Relaxed point defects in BeCN2 (Pna21)

Each is one defect in a periodic cell, named by the atoms that it adds and removes. Nearby atoms may have rearranged, and its site needn't be the most stable one. Unless it was free, the lattice is the bulk crystal's, which may come from another functional.

One interstitial H atom (Be4C4HN8, net moment 1 μB), relaxed in r2SCAN with the lattice free:
17
Lattice="0.0605 -0.0256 4.2501 4.6829 -0.03 0.0626 -0.0366 5.2736 -0.0319" pbc="T T T"
C 0.279 0.669 0.024
C 2.64 1.945 0.1
Be 2.708 4.615 0.076
N 0.272 0.563 1.521
N 2.618 2.004 1.581
N 0.133 3.44 1.586
N 2.839 4.506 1.786
H 1.109 3.445 1.909
C 4.269 4.642 2.141
Be 1.888 0.622 2.197
Be 4.22 1.927 2.184
C 2.436 3.23 2.307
N 2.156 3.132 3.725
N 4.405 4.696 3.666
N 1.856 0.737 3.886
N 4.192 1.796 3.866
Be 0.368 3.278 4.189
